Relaxed structures from a DFT study of Cu on Al's site at the antiphase boundary on (110) in RhAl (Pm-3m)

They can include metastable forms and reference structures, such as a clean host or a free molecule. Learned potentials proposed many of the starting structures, and made any amorphous part.

A guest at one site (Al65CuRh66), relaxed in r2SCAN:
132
Lattice="0 8.4251 0 -8.9361 0 0 -1.4894 0.828 23.3657" pbc="T T T"
Rh -8.933 1.667 0.918
Rh -5.954 1.667 0.919
Rh -2.976 1.667 0.918
Al -7.444 3.773 0.922
Al -4.465 3.773 0.922
Al -1.486 3.773 0.922
Rh -8.933 5.88 0.918
Rh -5.954 5.88 0.919
Rh -2.976 5.88 0.918
Al -7.444 7.985 0.923
Al -4.465 7.985 0.923
Al -1.486 7.985 0.923
Al -7.444 1.668 3.033
Al -4.465 1.668 3.033
Al -1.487 1.668 3.033
Rh -8.933 3.776 3.016
Rh -5.954 3.777 3.017
Rh -2.976 3.776 3.017
Al -7.444 5.882 3.034
Al -4.465 5.882 3.034
Al -1.486 5.882 3.034
Rh -8.933 7.988 3.018
Rh -5.954 7.989 3.02
Rh -2.976 7.989 3.02
Rh -8.934 1.67 5.112
Rh -5.954 1.67 5.115
Rh -2.977 1.67 5.115
Al -7.443 3.775 5.143
Al -4.465 3.775 5.144
Al -1.487 3.775 5.143
Rh -8.933 5.882 5.114
Rh -5.955 5.884 5.116
Rh -2.977 5.884 5.116
Al -7.444 7.987 5.148
Al -1.486 7.987 5.149
Al -4.465 7.988 5.154
Rh -8.933 3.772 7.192
Rh -5.953 3.768 7.2
Rh -2.977 3.768 7.2
Rh -8.933 7.978 7.202
Rh -5.957 7.981 7.209
Rh -2.972 7.982 7.21
Al -7.441 1.66 7.263
Al -4.464 1.659 7.279
Al -1.488 1.66 7.264
Al -7.444 5.876 7.274
Al -4.465 5.876 7.273
Al -1.485 5.876 7.274
Rh -8.932 1.626 9.255
Rh -5.964 1.587 9.307
Rh -2.964 1.587 9.308
Rh -8.932 5.802 9.303
Rh -5.952 5.803 9.301
Rh -2.976 5.803 9.301
Al -7.439 3.72 9.384
Al -4.465 3.71 9.39
Al -1.491 3.72 9.384
Al -7.474 7.939 9.436
Al -4.465 7.93 9.4
Al -1.456 7.939 9.437
Cu -8.934 0.45 11.551
Al -5.989 0.461 11.618
Al -2.94 0.46 11.619
Al -8.933 4.675 11.61
Al -5.96 4.672 11.613
Al -2.97 4.672 11.613
Rh -7.442 2.6 11.675
Rh -4.466 2.58 11.687
Rh -1.489 2.6 11.674
Rh -7.425 6.764 11.699
Rh -4.467 6.798 11.69
Rh -1.507 6.763 11.7
Al -8.934 2.469 13.694
Al -5.964 2.5 13.716
Al -2.966 2.5 13.716
Al -8.934 6.732 13.708
Al -5.955 6.711 13.726
Al -2.976 6.711 13.726
Rh -7.449 4.602 13.803
Rh -4.465 4.603 13.794
Rh -1.481 4.602 13.803
Rh -7.439 8.812 13.807
Rh -4.465 8.823 13.787
Rh -1.493 8.812 13.808
Al -8.933 4.593 15.85
Al -5.956 4.595 15.85
Al -2.974 4.595 15.85
Al -8.933 8.807 15.847
Al -5.961 8.808 15.84
Al -2.969 8.808 15.84
Rh -7.445 2.49 15.881
Rh -4.465 2.488 15.877
Rh -1.484 2.49 15.881
Rh -7.445 6.693 15.887
Rh -4.465 6.701 15.878
Rh -1.484 6.693 15.887
Al -8.933 2.486 17.96
Al -5.955 2.486 17.957
Al -2.975 2.486 17.957
Rh -7.443 4.591 17.982
Rh -4.465 4.593 17.977
Rh -1.486 4.591 17.982
Al -8.933 6.699 17.962
Al -5.955 6.7 17.959
Al -2.975 6.7 17.959
Rh -7.443 8.805 17.977
Rh -4.465 8.805 17.972
Rh -1.486 8.805 17.977
Rh -7.443 2.487 20.077
Rh -4.465 2.488 20.074
Rh -1.486 2.487 20.077
Al -8.933 4.594 20.073
Al -5.954 4.594 20.072
Al -2.976 4.594 20.072
Rh -7.444 6.701 20.077
Rh -4.465 6.701 20.075
Rh -1.487 6.701 20.077
Al -8.933 8.807 20.071
Al -5.954 8.807 20.07
Al -2.976 8.807 20.069
Al -8.933 2.491 22.179
Al -5.954 2.491 22.179
Al -2.976 2.491 22.179
Rh -7.444 4.598 22.181
Rh -4.465 4.598 22.18
Rh -1.486 4.598 22.18
Al -8.933 6.704 22.18
Al -5.954 6.704 22.179
Al -2.976 6.704 22.179
Rh -7.444 8.81 22.181
Rh -4.465 8.81 22.18
Rh -1.486 8.81 22.18

A guest at one site (Al65CuRh66), relaxed in r2SCAN:
132
Lattice="0 8.4251 0 -8.9361 0 0 -1.4894 0.828 23.3657" pbc="T T T"
Rh -8.933 1.667 0.917
Rh -5.954 1.667 0.917
Rh -2.976 1.667 0.917
Al -7.444 3.773 0.921
Al -4.465 3.772 0.921
Al -1.487 3.773 0.921
Rh -8.933 5.879 0.918
Rh -5.954 5.879 0.918
Rh -2.976 5.879 0.917
Al -7.444 7.985 0.921
Al -4.465 7.985 0.921
Al -1.487 7.985 0.921
Al -7.444 1.666 3.032
Al -4.465 1.666 3.032
Al -1.487 1.666 3.032
Rh -8.934 3.773 3.017
Rh -5.955 3.773 3.017
Rh -2.976 3.773 3.017
Al -7.444 5.879 3.033
Al -4.465 5.879 3.033
Al -1.486 5.879 3.032
Rh -8.933 7.986 3.016
Rh -5.955 7.986 3.017
Rh -2.976 7.986 3.017
Rh -8.934 1.664 5.114
Rh -5.955 1.665 5.115
Rh -2.977 1.665 5.115
Al -7.444 3.769 5.145
Al -4.466 3.769 5.144
Al -1.486 3.769 5.145
Rh -8.934 5.878 5.114
Rh -5.955 5.877 5.115
Rh -2.976 5.877 5.115
Al -7.444 7.982 5.144
Al -4.465 7.982 5.145
Al -1.486 7.982 5.144
Rh -8.933 3.758 7.2
Rh -5.954 3.758 7.2
Rh -2.976 3.757 7.201
Rh -8.933 7.971 7.201
Rh -5.954 7.973 7.201
Rh -2.976 7.972 7.202
Al -7.445 1.652 7.272
Al -4.465 1.652 7.277
Al -1.485 1.652 7.272
Al -7.444 5.864 7.274
Al -4.465 5.864 7.27
Al -1.485 5.864 7.273
Rh -8.933 1.576 9.305
Rh -5.96 1.576 9.309
Rh -2.967 1.577 9.309
Rh -8.932 5.782 9.305
Rh -5.951 5.789 9.301
Rh -2.976 5.789 9.301
Al -7.441 3.7 9.393
Al -4.466 3.697 9.391
Al -1.489 3.7 9.394
Al -7.45 7.911 9.394
Al -4.465 7.914 9.39
Al -1.481 7.911 9.395
Al -8.933 0.485 11.642
Al -5.961 0.465 11.614
Al -2.97 0.465 11.614
Al -8.933 4.665 11.628
Al -5.954 4.676 11.609
Al -2.975 4.675 11.61
Rh -7.439 2.591 11.677
Rh -4.467 2.585 11.699
Rh -1.489 2.59 11.677
Rh -7.447 6.796 11.678
Rh -4.467 6.799 11.69
Rh -1.487 6.796 11.679
Cu -8.934 2.505 13.75
Al -5.983 2.508 13.725
Al -2.948 2.508 13.725
Al -8.934 6.721 13.723
Al -5.966 6.72 13.725
Al -2.965 6.72 13.725
Rh -7.435 4.627 13.784
Rh -4.466 4.614 13.792
Rh -1.497 4.627 13.784
Rh -7.429 8.807 13.792
Rh -4.465 8.827 13.792
Rh -1.502 8.807 13.792
Al -8.933 4.578 15.824
Al -5.96 4.603 15.846
Al -2.97 4.603 15.846
Al -8.933 8.84 15.826
Al -5.957 8.815 15.848
Al -2.973 8.815 15.848
Rh -7.429 2.494 15.894
Rh -4.464 2.496 15.874
Rh -1.5 2.494 15.895
Rh -7.448 6.706 15.889
Rh -4.465 6.707 15.88
Rh -1.482 6.706 15.89
Al -8.933 2.494 17.954
Al -5.958 2.493 17.951
Al -2.971 2.494 17.951
Rh -7.445 4.603 17.981
Rh -4.465 4.6 17.975
Rh -1.484 4.603 17.982
Al -8.933 6.705 17.959
Al -5.956 6.706 17.959
Al -2.974 6.706 17.96
Rh -7.445 8.807 17.982
Rh -4.465 8.811 17.976
Rh -1.484 8.806 17.982
Rh -7.443 2.493 20.076
Rh -4.465 2.492 20.071
Rh -1.486 2.493 20.076
Al -8.933 4.599 20.071
Al -5.955 4.599 20.068
Al -2.975 4.599 20.068
Rh -7.443 6.705 20.081
Rh -4.465 6.705 20.076
Rh -1.486 6.705 20.081
Al -8.933 8.812 20.071
Al -5.955 8.812 20.069
Al -2.975 8.812 20.069
Al -8.933 2.494 22.178
Al -5.954 2.494 22.176
Al -2.976 2.494 22.176
Rh -7.443 4.599 22.18
Rh -4.465 4.599 22.178
Rh -1.486 4.599 22.18
Al -8.933 6.706 22.18
Al -5.954 6.706 22.179
Al -2.976 6.706 22.179
Rh -7.444 8.813 22.18
Rh -4.465 8.813 22.178
Rh -1.486 8.813 22.18

A guest at one site (Al65CuRh66), relaxed in r2SCAN:
132
Lattice="0 8.4251 0 -8.9361 0 0 -1.4894 0.828 23.3657" pbc="T T T"
Rh -8.934 1.666 0.918
Rh -5.955 1.666 0.918
Rh -2.976 1.666 0.916
Al -7.444 3.773 0.921
Al -4.465 3.773 0.92
Al -1.487 3.773 0.92
Rh -8.934 5.88 0.918
Rh -5.955 5.88 0.918
Rh -2.976 5.88 0.916
Al -7.444 7.985 0.92
Al -4.465 7.985 0.919
Al -1.487 7.985 0.918
Al -7.445 1.665 3.032
Al -4.466 1.665 3.031
Al -1.487 1.665 3.031
Rh -8.934 3.773 3.017
Rh -5.955 3.772 3.017
Rh -2.977 3.773 3.016
Al -7.444 5.878 3.031
Al -4.466 5.878 3.031
Al -1.487 5.878 3.031
Rh -8.934 7.985 3.016
Rh -5.955 7.985 3.016
Rh -2.976 7.985 3.016
Rh -8.935 1.663 5.113
Rh -5.956 1.663 5.114
Rh -2.977 1.663 5.114
Al -7.445 3.768 5.143
Al -4.466 3.768 5.143
Al -1.487 3.768 5.143
Rh -8.935 5.876 5.113
Rh -5.956 5.876 5.114
Rh -2.977 5.876 5.114
Al -7.445 7.98 5.143
Al -4.466 7.98 5.143
Al -1.487 7.98 5.143
Rh -8.934 3.757 7.199
Rh -5.955 3.756 7.2
Rh -2.977 3.756 7.2
Rh -8.934 7.97 7.199
Rh -5.955 7.97 7.201
Rh -2.977 7.97 7.201
Al -7.444 1.65 7.273
Al -4.466 1.649 7.273
Al -1.487 1.65 7.273
Al -7.444 5.863 7.271
Al -4.465 5.863 7.271
Al -1.487 5.863 7.271
Rh -8.933 1.574 9.305
Rh -5.953 1.573 9.306
Rh -2.975 1.573 9.307
Rh -8.933 5.787 9.301
Rh -5.953 5.786 9.302
Rh -2.976 5.787 9.302
Al -7.446 3.698 9.39
Al -4.466 3.696 9.39
Al -1.486 3.698 9.39
Al -7.444 7.91 9.392
Al -4.466 7.911 9.396
Al -1.487 7.91 9.392
Al -8.932 0.46 11.614
Al -5.962 0.461 11.626
Al -2.967 0.461 11.626
Al -8.933 4.675 11.612
Al -5.955 4.673 11.611
Al -2.974 4.674 11.611
Rh -7.448 2.587 11.688
Rh -4.466 2.581 11.693
Rh -1.483 2.587 11.688
Rh -7.447 6.789 11.687
Rh -4.466 6.796 11.694
Rh -1.484 6.789 11.688
Al -8.933 2.49 13.747
Al -5.957 2.51 13.727
Al -2.972 2.51 13.727
Al -8.933 6.747 13.749
Al -5.959 6.725 13.728
Al -2.97 6.724 13.728
Rh -7.447 4.616 13.78
Rh -4.465 4.616 13.793
Rh -1.482 4.616 13.781
Rh -7.434 8.832 13.774
Rh -4.464 8.828 13.803
Rh -1.495 8.832 13.775
Al -8.932 4.605 15.85
Rh -7.431 2.517 15.875
Rh -4.464 2.496 15.88
Rh -1.497 2.517 15.876
Al -5.964 4.605 15.85
Al -2.965 4.605 15.85
Rh -7.43 6.689 15.877
Rh -4.464 6.71 15.88
Rh -1.498 6.689 15.878
Cu -8.932 8.816 15.876
Al -5.989 8.818 15.852
Al -2.94 8.818 15.852
Al -8.932 2.468 17.932
Al -8.932 6.733 17.934
Al -5.959 2.495 17.956
Al -2.97 2.495 17.956
Rh -7.447 4.6 17.989
Rh -4.464 4.6 17.978
Rh -1.481 4.6 17.989
Al -5.957 6.707 17.957
Al -2.971 6.708 17.957
Rh -7.427 8.812 18.001
Rh -4.464 8.813 17.97
Rh -1.501 8.812 18.002
Rh -7.445 2.498 20.081
Rh -4.464 2.495 20.074
Rh -1.484 2.499 20.081
Al -8.933 4.6 20.07
Al -5.956 4.6 20.07
Al -2.973 4.6 20.07
Rh -7.445 6.701 20.081
Rh -4.464 6.705 20.074
Rh -1.484 6.701 20.082
Al -8.933 8.813 20.068
Al -5.957 8.813 20.062
Al -2.972 8.813 20.062
Al -8.933 2.494 22.178
Al -5.955 2.493 22.175
Al -2.975 2.493 22.175
Rh -7.443 4.6 22.184
Rh -4.465 4.6 22.179
Rh -1.487 4.601 22.184
Al -8.933 6.707 22.178
Al -5.955 6.707 22.175
Al -2.975 6.707 22.175
Rh -7.443 8.813 22.18
Rh -4.465 8.813 22.174
Rh -1.486 8.813 22.18

A guest at one site (Al65CuRh66), relaxed in r2SCAN:
132
Lattice="0 8.4251 0 -8.9361 0 0 -1.4894 0.828 23.3657" pbc="T T T"
Rh -8.932 1.671 0.922
Rh -5.957 1.671 0.922
Rh -2.976 1.667 0.915
Al -7.444 3.772 0.919
Al -4.467 3.772 0.919
Al -1.485 3.772 0.919
Rh -8.931 5.874 0.922
Rh -5.957 5.874 0.922
Rh -2.976 5.878 0.915
Al -7.444 7.985 0.917
Al -4.47 7.985 0.91
Al -1.483 7.985 0.91
Al -7.445 1.665 3.03
Al -4.467 1.664 3.028
Al -1.486 1.664 3.028
Rh -8.934 3.772 3.02
Rh -5.955 3.772 3.02
Rh -2.977 3.772 3.016
Al -7.445 5.877 3.03
Al -4.467 5.878 3.028
Al -1.486 5.878 3.028
Rh -8.934 7.985 3.016
Rh -5.955 7.984 3.016
Rh -2.977 7.985 3.01
Rh -8.935 1.662 5.114
Rh -5.956 1.662 5.114
Rh -2.977 1.662 5.112
Al -7.445 3.767 5.142
Al -4.466 3.767 5.141
Al -1.487 3.767 5.141
Rh -8.935 5.876 5.114
Rh -5.956 5.876 5.114
Rh -2.977 5.876 5.112
Al -7.445 7.98 5.141
Al -4.466 7.98 5.139
Al -1.488 7.98 5.139
Rh -8.934 3.757 7.199
Rh -5.955 3.756 7.199
Rh -2.977 3.756 7.198
Rh -8.934 7.969 7.198
Rh -5.955 7.969 7.199
Rh -2.977 7.969 7.198
Al -7.444 1.649 7.27
Al -4.465 1.649 7.27
Al -1.487 1.649 7.269
Al -7.444 5.862 7.27
Al -4.465 5.862 7.27
Al -1.487 5.862 7.27
Rh -8.933 1.575 9.302
Rh -5.953 1.575 9.303
Rh -2.975 1.575 9.303
Rh -8.933 5.788 9.302
Rh -5.953 5.788 9.303
Rh -2.975 5.787 9.303
Al -7.445 3.697 9.388
Al -4.466 3.697 9.388
Al -1.487 3.697 9.387
Al -7.444 7.91 9.388
Al -4.466 7.91 9.388
Al -1.487 7.91 9.388
Al -8.933 0.462 11.61
Al -5.953 0.462 11.612
Al -2.976 0.462 11.612
Al -8.932 4.675 11.609
Al -5.954 4.675 11.61
Al -2.975 4.675 11.61
Rh -7.444 2.584 11.691
Rh -4.466 2.584 11.694
Rh -1.487 2.584 11.691
Rh -7.444 6.797 11.692
Rh -4.466 6.797 11.695
Rh -1.487 6.797 11.691
Al -8.933 2.51 13.726
Al -5.955 2.51 13.729
Al -2.974 2.51 13.728
Al -8.933 6.723 13.726
Al -5.955 6.724 13.729
Al -2.974 6.724 13.728
Rh -7.443 4.616 13.792
Rh -4.464 4.616 13.796
Rh -1.485 4.616 13.792
Rh -7.443 8.828 13.796
Rh -4.464 8.828 13.803
Rh -1.486 8.828 13.796
Rh -7.445 2.502 15.876
Rh -4.464 2.498 15.883
Rh -1.483 2.502 15.876
Al -8.932 4.605 15.855
Al -5.955 4.605 15.854
Al -2.973 4.605 15.854
Rh -7.444 6.705 15.876
Rh -4.464 6.709 15.883
Rh -1.483 6.705 15.876
Al -8.932 8.818 15.857
Al -5.958 8.818 15.865
Al -2.97 8.818 15.865
Al -8.932 2.469 17.99
Al -5.958 2.495 17.966
Al -2.971 2.495 17.966
Rh -7.447 4.601 17.966
Rh -4.464 4.601 17.977
Rh -1.481 4.6 17.966
Al -8.932 6.734 17.989
Al -5.958 6.708 17.966
Al -2.97 6.708 17.966
Rh -7.428 8.813 17.955
Rh -4.464 8.813 17.987
Rh -1.5 8.813 17.956
Rh -7.429 2.517 20.076
Rh -4.465 2.492 20.077
Rh -1.5 2.517 20.077
Al -8.933 4.6 20.073
Al -5.963 4.6 20.073
Al -2.966 4.6 20.072
Rh -7.429 6.682 20.076
Rh -4.465 6.708 20.077
Rh -1.5 6.682 20.077
Cu -8.933 8.813 20.077
Al -5.992 8.813 20.073
Al -2.937 8.813 20.073
Al -8.933 2.467 22.151
Al -5.959 2.494 22.175
Al -2.971 2.494 22.175
Rh -7.448 4.6 22.192
Rh -4.465 4.6 22.181
Rh -1.482 4.6 22.192
Al -8.933 6.734 22.151
Al -5.958 6.707 22.175
Al -2.971 6.707 22.175
Rh -7.429 8.813 22.203
Rh -4.465 8.813 22.171
Rh -1.502 8.813 22.204

A guest at one site (Al65CuRh66), relaxed in r2SCAN:
132
Lattice="0 8.4251 0 -8.9361 0 0 -1.4894 0.828 23.3657" pbc="T T T"
Rh -8.949 1.666 0.942
Rh -5.94 1.666 0.94
Rh -2.976 1.666 0.909
Al -7.444 3.745 0.894
Al -4.47 3.772 0.917
Al -1.483 3.772 0.917
Rh -8.93 5.879 0.93
Rh -5.959 5.879 0.93
Rh -2.976 5.879 0.919
Al -7.444 8.012 0.893
Al -4.47 7.985 0.917
Al -1.483 7.985 0.917
Al -7.445 1.665 3.027
Al -4.47 1.665 3.02
Al -1.483 1.665 3.02
Rh -8.932 3.777 3.021
Rh -5.957 3.777 3.021
Rh -2.977 3.773 3.014
Al -7.445 5.877 3.029
Al -4.468 5.877 3.029
Al -1.485 5.877 3.03
Rh -8.932 7.98 3.021
Rh -5.958 7.98 3.021
Rh -2.977 7.984 3.014
Rh -8.935 1.663 5.113
Rh -5.956 1.663 5.113
Rh -2.977 1.663 5.107
Al -7.445 3.767 5.141
Al -4.467 3.766 5.138
Al -1.486 3.766 5.138
Rh -8.935 5.875 5.117
Rh -5.956 5.875 5.117
Rh -2.977 5.875 5.113
Al -7.445 7.98 5.141
Al -4.467 7.981 5.138
Al -1.486 7.981 5.138
Rh -8.935 3.756 7.199
Rh -5.955 3.756 7.2
Rh -2.977 3.756 7.197
Rh -8.934 7.97 7.199
Rh -5.955 7.97 7.199
Rh -2.977 7.97 7.197
Al -7.444 1.65 7.269
Al -4.465 1.649 7.267
Al -1.488 1.649 7.267
Al -7.444 5.862 7.27
Al -4.466 5.862 7.269
Al -1.487 5.862 7.269
Rh -8.933 1.575 9.302
Rh -5.953 1.575 9.303
Rh -2.975 1.575 9.302
Rh -8.932 5.788 9.303
Rh -5.953 5.788 9.303
Rh -2.975 5.788 9.302
Al -7.445 3.697 9.387
Al -4.466 3.697 9.386
Al -1.487 3.697 9.386
Al -7.445 7.91 9.386
Al -4.466 7.91 9.386
Al -1.487 7.91 9.386
Al -8.932 0.463 11.608
Al -5.954 0.463 11.608
Al -2.975 0.463 11.608
Al -8.932 4.675 11.608
Al -5.954 4.675 11.609
Al -2.975 4.675 11.608
Rh -7.444 2.585 11.693
Rh -4.466 2.585 11.693
Rh -1.487 2.585 11.692
Rh -7.445 6.797 11.692
Rh -4.466 6.797 11.693
Rh -1.487 6.797 11.691
Al -8.933 2.51 13.726
Al -5.953 2.51 13.728
Al -2.976 2.51 13.727
Al -8.933 6.723 13.724
Al -5.954 6.723 13.725
Al -2.975 6.723 13.725
Rh -7.442 4.615 13.795
Rh -4.464 4.615 13.798
Rh -1.486 4.615 13.795
Rh -7.442 8.829 13.795
Rh -4.464 8.829 13.798
Rh -1.486 8.829 13.795
Rh -7.442 2.497 15.881
Rh -4.464 2.497 15.887
Rh -1.485 2.497 15.881
Al -8.932 4.605 15.854
Al -5.954 4.604 15.856
Al -2.973 4.604 15.856
Rh -7.442 6.71 15.877
Rh -4.463 6.71 15.882
Rh -1.485 6.71 15.877
Al -8.932 8.818 15.854
Al -5.954 8.819 15.856
Al -2.973 8.819 15.856
Al -8.932 2.495 17.968
Al -5.958 2.495 17.975
Al -2.97 2.495 17.975
Rh -7.445 4.605 17.974
Rh -4.464 4.601 17.98
Rh -1.483 4.605 17.974
Al -8.932 6.708 17.965
Al -5.955 6.707 17.965
Al -2.973 6.708 17.965
Rh -7.445 8.808 17.973
Rh -4.464 8.812 17.98
Rh -1.483 8.808 17.974
Rh -7.428 2.494 20.053
Rh -4.465 2.493 20.086
Rh -1.501 2.494 20.054
Al -8.933 4.573 20.101
Al -5.958 4.6 20.077
Al -2.971 4.6 20.077
Rh -7.447 6.706 20.065
Rh -4.464 6.706 20.076
Rh -1.481 6.706 20.065
Al -8.933 8.84 20.101
Al -5.958 8.813 20.077
Al -2.971 8.813 20.077
Cu -8.933 2.494 22.18
Al -5.994 2.494 22.18
Al -2.937 2.494 22.18
Rh -7.43 4.625 22.18
Rh -4.465 4.598 22.18
Rh -1.5 4.625 22.18
Al -8.933 6.706 22.18
Al -5.963 6.706 22.18
Al -2.967 6.706 22.18
Rh -7.43 8.788 22.18
Rh -4.465 8.815 22.18
Rh -1.501 8.788 22.18
